Relaxed structures: amorphous Sn36In32Zn32 oxide

A learned potential made each cell by melting and quenching, and DFT then relaxed it at 0 K.

A cell of the glass, with its volume free (In12O59Sn14Zn13), relaxed in r2SCAN+rVV10:
98
Lattice="10.6692 0 0 0 10.6692 0 0 0 10.6692" pbc="T T T"
O 5.321 6.779 0.218
Sn 9.652 2.657 0.284
In 7.807 10.249 0.299
Sn 6.926 5.57 0.355
O 5.643 10.298 0.587
O 0.264 1.08 0.685
O 0.671 3.816 0.738
Sn 2.381 6.662 1.024
Zn 5.23 8.382 1.092
Zn 1.714 9.522 1.124
Sn 2.025 2.05 1.168
O 0.373 6.835 1.171
O 2.991 0.228 1.272
Zn 9.859 5.316 1.424
O 6.086 4.012 1.519
O 8.198 6.475 1.591
O 4.044 2.479 1.719
O 3.311 8.098 2.049
In 9.462 8.145 2.025
Sn 4.703 0.319 2.324
O 8.946 2.466 2.28
O 2.794 5.109 2.28
O 8.408 10.031 2.259
Zn 7.067 2.745 2.744
O 0.502 9.388 2.664
O 5.617 9.065 2.927
O 1.259 1.907 3.029
Sn 4.428 4.058 2.971
In 10.148 0.707 3.237
O 6.457 0.889 3.3
O 10.291 5.269 3.33
O 5.287 5.698 3.686
In 4.314 7.502 3.836
Zn 9.327 3.659 3.912
O 8.428 7.89 3.932
O 3.89 0.905 4.027
In 1.473 4.975 4.096
Sn 7.335 9.581 4.055
O 5.786 3.203 4.269
In 1.591 8.684 4.344
O 3.016 3.678 4.524
O 8.001 4.89 4.536
O 2.403 6.739 4.606
O 8.958 10.575 4.789
In 2.119 1.644 4.978
O 10.214 2.382 4.956
O 3.513 9.11 4.986
In 9.403 6.397 5.121
Sn 5.489 1.383 5.234
O 1 10.519 5.25
Sn 6.407 5.524 5.435
O 5.709 7.432 5.494
O 0.116 7.906 5.647
O 6.025 10.077 5.631
O 0.276 5.086 6.036
Sn 10.145 9.718 6.338
O 3.944 1.935 6.411
Zn 3.618 3.874 6.377
Sn 4.557 8.713 6.626
O 6.793 1.788 6.668
O 7.98 6.328 6.832
Zn 1.539 6.403 6.835
O 8.264 9.11 6.756
O 1.502 2.286 6.919
Sn 10.194 2.668 6.929
O 5.338 4.704 6.88
Zn 7.642 0.277 7.366
O 8.456 3.581 7.433
O 9.664 0.74 7.481
O 3.005 7.538 7.513
O 2.715 4.789 7.785
Zn 6.405 3.188 7.968
O 4.064 10.112 7.976
O 5.526 7.686 8.145
Sn 7.475 7.912 8.087
O 0.192 9.002 8.147
In 3.085 1.463 8.271
In 9.069 5.166 8.51
Zn 2.292 9.058 8.603
In 4.396 5.978 8.677
O 0.31 5.944 8.886
O 10.6 3.124 8.978
O 7.129 9.781 8.998
O 5.146 1.897 9.118
O 1.836 0.187 9.263
Zn 5.376 10.653 9.295
In 10.463 0.065 9.409
Sn 1.525 4.331 9.406
O 5.903 4.559 9.487
O 8.09 6.733 9.541
Zn 0.048 7.679 9.784
O 8.588 1.252 10.038
O 2.736 2.78 10.024
O 2.956 5.527 10.211
O 1.968 8.234 10.38
Zn 4.88 3.139 10.581
O 8.665 4.38 10.622
O 9.611 9.094 10.645

A cell of the glass, with its volume free (In12O58Sn14Zn12), relaxed in r2SCAN+rVV10:
96
Lattice="10.658 0 0 0 10.658 0 0 0 10.658" pbc="T T T"
O 10.327 0.652 0.021
Sn 6.878 3.731 0.118
O 6.578 10.236 0.058
In 2.4 5.484 0.443
O 3.425 7.32 0.432
O 0.902 3.67 0.516
O 7.958 2.082 0.631
O 3.877 4.119 0.611
Sn 10.159 5.151 0.927
O 1.888 1.204 1.008
O 6.155 7.499 1.358
O 0.881 8.671 1.435
O 4.556 9.754 1.364
O 8.704 9.997 1.456
Sn 0.218 10.477 1.848
O 6.597 4.542 1.884
O 9.264 6.681 1.898
Sn 6.76 9.368 1.927
Zn 3.512 0.675 2.01
Zn 4.096 7.778 2.172
Zn 1.284 2.79 2.253
O 1.23 5.805 2.265
O 5.017 1.874 2.42
Zn 8.708 2.201 2.37
O 9.7 3.915 2.417
Zn 7.408 6.274 2.38
In 4.645 4.018 2.566
O 10.471 1.447 2.937
Sn 0.142 7.478 3.003
O 4.25 6.015 3.324
O 2.026 10.649 3.335
O 2.653 3.416 3.512
O 7.415 8.085 3.505
O 7.046 10.598 3.553
O 10.072 9.274 3.652
O 4.531 8.762 3.859
O 7.802 2.598 4.048
Sn 6.021 1.581 4.138
O 1.905 7.651 4.102
In 2.293 5.548 4.173
In 9.078 4.478 4.277
O 7.284 5.572 4.544
O 10.372 6.146 4.543
O 5.235 3.478 4.644
In 5.76 7.24 4.644
Sn 2.81 9.354 4.666
Sn 8.327 9.426 4.79
In 0.53 0.988 4.864
O 4.24 0.799 5.043
Sn 3.515 2.792 5.483
O 10.163 3.108 5.508
O 9.324 0.358 5.711
Zn 8.494 2.112 5.925
O 1.298 9.896 5.904
O 2.542 4.55 5.987
O 6.64 8.852 6.023
O 6.658 1.094 6.053
O 1.918 1.848 6.128
In 6.29 4.684 6.251
O 5.08 6.316 6.341
Zn 9.706 6.691 6.267
Zn 5.246 10.182 6.339
O 9.184 8.498 6.423
O 3.617 8.907 6.66
In 0.979 3.513 7.075
O 4.823 3.133 7.182
O 7.584 3.373 7.25
O 7.952 6.112 7.33
O 0.011 5.427 7.374
Zn 4.098 7.121 7.733
In 9.726 10.166 7.66
Sn 2.147 9.847 7.751
Sn 6.322 1.8 7.929
In 7.37 8.022 7.892
O 5.111 0.191 8.218
O 0.775 0.535 8.287
In 8.984 4.566 8.349
O 8.133 0.993 8.448
Zn 1.267 6.385 8.408
O 1.091 8.31 8.449
O 10.309 2.973 8.643
O 2.369 2.87 8.745
O 3.105 5.819 8.781
O 5.454 8.079 8.965
In 4.131 3.905 9.099
O 8.647 9.152 9.131
O 5.922 5.104 9.555
O 2.887 9.869 9.631
O 5.715 2.457 9.726
Sn 0.979 2.003 9.886
Sn 4.825 9.793 9.941
Sn 8.385 0.28 10.317
O 0.615 6.275 10.299
O 8.582 4.786 10.361
Zn 5.298 6.676 10.443
Zn 1.699 8.292 10.39

A cell of the glass, with its volume free (In12O58Sn14Zn12), relaxed in r2SCAN+rVV10:
96
Lattice="10.6585 0 0 0 10.6585 0 0 0 10.6585" pbc="T T T"
O 0.73 3.098 0.029
O 6.095 4.123 0.136
O 3.113 4.198 0.053
O 1.792 9.563 0.064
In 10.419 9.811 0.288
O 4.062 7.268 0.437
Sn 9.502 2.332 0.463
O 9.02 6.568 0.53
O 1.043 6.107 0.578
Zn 7.629 5.067 0.859
In 4.637 5.308 0.907
Zn 6.108 0.386 1.071
Zn 2.708 0.416 1.157
O 7.722 1.646 1.336
O 7.042 9.209 1.349
O 10.502 0.891 1.38
Sn 1.722 4.131 1.498
O 6.274 6.295 1.893
In 5.243 8.228 1.945
O 10.07 8.655 1.981
O 4.485 10.36 1.97
Sn 10.363 6.639 2.177
O 0.001 4.614 2.401
O 2.257 2.498 2.59
O 3.275 4.944 2.582
O 5.298 2.549 2.704
Zn 8.229 8.81 2.948
O 1.882 10.345 2.896
O 7.806 4.345 2.973
Zn 0.723 1.379 3.087
Sn 7.25 2.444 3.057
O 1.144 7.177 3.503
O 3.863 8.103 3.493
O 9.383 2.201 3.554
O 8.893 6.769 3.594
Sn 3.841 3.125 3.906
Sn 6.877 5.974 3.85
O 6.659 7.989 3.948
Sn 3.657 10.074 3.888
Zn 9.742 4.038 4.035
In 0.566 9.121 4.116
In 2.979 6.334 4.185
O 9.188 9.836 4.278
O 5.014 5.474 4.481
O 3.38 1.31 4.842
O 7.219 1.629 4.91
O 5.38 10.198 4.922
O 0.5 0.891 5.043
Sn 9.135 0.94 5.221
O 2.727 4.118 5.177
O 10.516 5.108 5.326
Zn 9.556 6.72 5.546
O 2.397 9.535 5.471
O 5.305 3.131 5.646
O 7.641 5.259 5.649
In 6.477 8.688 5.868
O 0.271 8.117 6.127
Sn 1.97 0.737 6.371
In 5.193 1.015 6.362
O 9.186 2.655 6.431
Sn 7.283 3.355 6.369
O 2.74 6.301 6.352
In 1.266 4.596 6.616
In 4.512 4.998 6.578
O 8.325 7.851 6.783
Zn 2.242 8.089 6.836
O 5.585 6.979 6.897
O 8.965 10.627 7.041
O 3.544 0.669 7.541
O 1.271 2.449 7.453
O 6.666 1.885 7.631
O 6.08 9.752 7.617
Sn 9.994 8.924 7.718
O 6.401 4.49 7.849
Sn 7.33 6.29 7.772
Zn 10.164 1.665 7.895
O 0.863 10.391 7.89
O 9.138 5.574 8.072
O 3.89 3.611 8.169
Zn 5.112 8.215 8.53
O 3.209 8.462 8.514
In 7.495 0.207 8.727
O 1.206 4.837 8.676
O 0.308 7.586 9.052
Zn 2.683 10.386 9.053
Sn 2.261 3.071 9.247
In 5.57 2.872 9.27
O 6.602 7.235 9.399
O 9.212 1.303 9.475
O 8.918 9.304 9.505
Sn 10.259 5.651 9.684
O 5.938 0.907 9.941
O 2.903 1.375 10.132
In 2.223 7.585 10.179
O 9 4.125 10.492
Zn 7.809 8.036 10.64

A cell of the glass, with its volume free (In12O59Sn14Zn13), relaxed in r2SCAN+rVV10:
98
Lattice="10.8647 0 0 0 10.8647 0 0 0 10.8647" pbc="T T T"
Sn 7.604 9.082 0.148
In 4.047 2.716 0.307
O 5.51 1.25 0.371
Sn 8.935 4.887 0.383
Sn 0.882 2.317 0.831
Sn 5.739 5.976 0.84
In 0.098 8.094 0.871
O 5.874 9.611 0.918
O 2.611 0.97 0.952
O 7.284 7.257 1.031
O 10.631 4.014 1.059
O 4.126 7.145 1.175
O 4.619 4.413 1.369
O 7.307 4.76 1.546
O 9.155 9.088 1.477
O 9.79 6.322 1.705
O 10.654 1.045 1.848
Sn 5.784 0.306 2.245
O 7.524 1.403 2.182
O 1.525 8.714 2.191
O 2.034 3.005 2.432
Zn 3.204 4.633 2.638
In 9.102 0.12 2.745
Zn 8.465 7.472 2.66
In 3.548 8.302 2.84
O 4.771 1.977 2.909
Sn 0.033 4.942 2.912
O 1.767 5.887 2.901
In 7.397 3.255 2.958
O 4.075 10.339 3.015
Sn 2.816 1.203 3.141
O 7.025 10.019 3.379
O 9.369 3.746 3.498
O 5.259 7.487 3.993
Zn 0.936 9.369 3.974
O 1.452 0.306 4.198
O 9.859 9.702 4.216
O 10.377 6.379 4.39
O 3.994 4.609 4.461
O 7.885 7.342 4.474
O 0.781 3.899 4.701
O 6.615 3.933 4.681
Zn 1.381 6.721 4.709
O 2.553 8.226 4.741
Zn 4.973 2.724 4.763
O 8.701 1.385 4.918
Sn 6.527 8.858 4.894
O 2.971 2.11 5.102
In 5.824 5.767 5.153
Sn 10.007 2.917 5.252
Sn 2.539 4.013 5.712
Sn 9.105 6.339 5.917
Sn 9.717 10.655 5.992
Zn 1.834 0.688 6.148
O 5.439 1.52 6.138
O 7.668 10.045 6.159
Zn 7.24 1.31 6.312
O 0.731 9.749 6.314
O 9.135 4.328 6.37
O 1.974 5.846 6.355
O 10.823 1.53 6.45
O 5.267 8.911 6.478
In 3.509 7.71 6.561
O 7.352 6.403 6.803
O 4.709 6.027 6.853
O 10.355 7.061 7.365
O 3.247 3.406 7.473
Zn 4.383 1.525 7.712
Zn 6.616 9.602 7.796
O 9.568 10.072 7.939
O 8.054 1.917 7.991
Sn 0.288 8.795 8.021
O 2.561 0.804 8.1
O 0.37 3.921 8.15
O 2.137 8.002 8.126
In 9.224 3.619 8.404
In 1.132 5.807 8.401
In 4.622 4.735 8.463
Zn 1.697 2.605 8.615
O 5.785 0.249 8.717
Zn 7.405 6.574 8.719
O 7.32 8.448 9.177
O 5.265 2.888 9.256
O 3.043 5.68 9.298
O 8.995 5.572 9.407
Zn 9.773 0.248 9.598
Sn 6.934 1.701 9.724
O 5.955 5.768 9.754
O 0.362 1.445 9.871
O 0.273 9.497 9.974
In 1.952 10.833 10.007
Zn 4.927 10.34 10.247
O 8.343 3.101 10.336
O 0.848 6.848 10.298
In 2.891 7.41 10.318
O 3.348 9.385 10.259
O 2.225 3.229 10.419
O 8.09 0.138 10.471
